Relaxed surfaces of MnTi2Cu2Cd2 (I4/mmm)

Miller indices refer to the conventional cell with roughly a = 3.0 Å, c = 24.2 Å. A slab's termination, or an adsorbate's site, needn't be the most stable one. Unless it was free, the lattice is the bulk crystal's, which may come from another functional.

A (001) slab with H added as an adsorbate (Cd16Cu16HMn8Ti16, net moment 0.2 μB), relaxed in r2SCAN with the first 28 atoms held:
57
Lattice="6.1031 0 0 0 6.1031 0 0 0 35.3023" pbc="T T F"
Cd 1.526 1.526 6.083
Cd 4.577 1.526 6.083
Cd 1.526 4.577 6.083
Cd 4.577 4.577 6.083
Cu 0 0 7.743
Cu 3.052 0 7.743
Cu 0 3.052 7.743
Cu 3.052 3.052 7.743
Ti 1.526 1.526 9.294
Ti 4.577 1.526 9.294
Ti 1.526 4.577 9.294
Ti 4.577 4.577 9.294
Mn 0 0 10.68
Mn 3.052 0 10.68
Mn 0 3.052 10.68
Mn 3.052 3.052 10.68
Ti 1.526 1.526 12.086
Ti 4.577 1.526 12.086
Ti 1.526 4.577 12.086
Ti 4.577 4.577 12.086
Cu 0 0 13.581
Cu 3.052 0 13.581
Cu 0 3.052 13.581
Cu 3.052 3.052 13.581
Cd 1.526 1.526 15.27
Cd 4.577 1.526 15.27
Cd 1.526 4.577 15.27
Cd 4.577 4.577 15.27
Cd 0.002 0 17.532
Cd 3.05 0 17.532
Cd 0.002 3.052 17.532
Cd 3.05 3.052 17.532
Cu 1.526 1.527 19.227
Cu 4.577 1.527 19.218
Cu 1.526 4.576 19.227
Cu 4.577 4.576 19.218
Ti 3.055 0 20.718
Ti 6.1 0 20.718
Ti 3.054 3.052 20.724
Ti 6.1 3.052 20.724
Mn 1.526 1.527 22.114
Mn 4.577 1.528 22.127
Mn 1.526 4.576 22.114
Mn 4.577 4.575 22.127
Ti 0.019 0 23.515
Ti 3.033 0 23.515
Ti 3.065 3.052 23.517
Ti 6.09 3.052 23.517
Cu 1.526 1.503 24.991
Cu 1.526 4.6 24.991
Cu 4.577 1.445 25.067
Cu 4.577 4.658 25.067
Cd 3.078 3.052 26.591
Cd 6.077 3.052 26.591
Cd 0.019 0 26.768
Cd 3.033 0 26.768
H 1.526 0 27.976
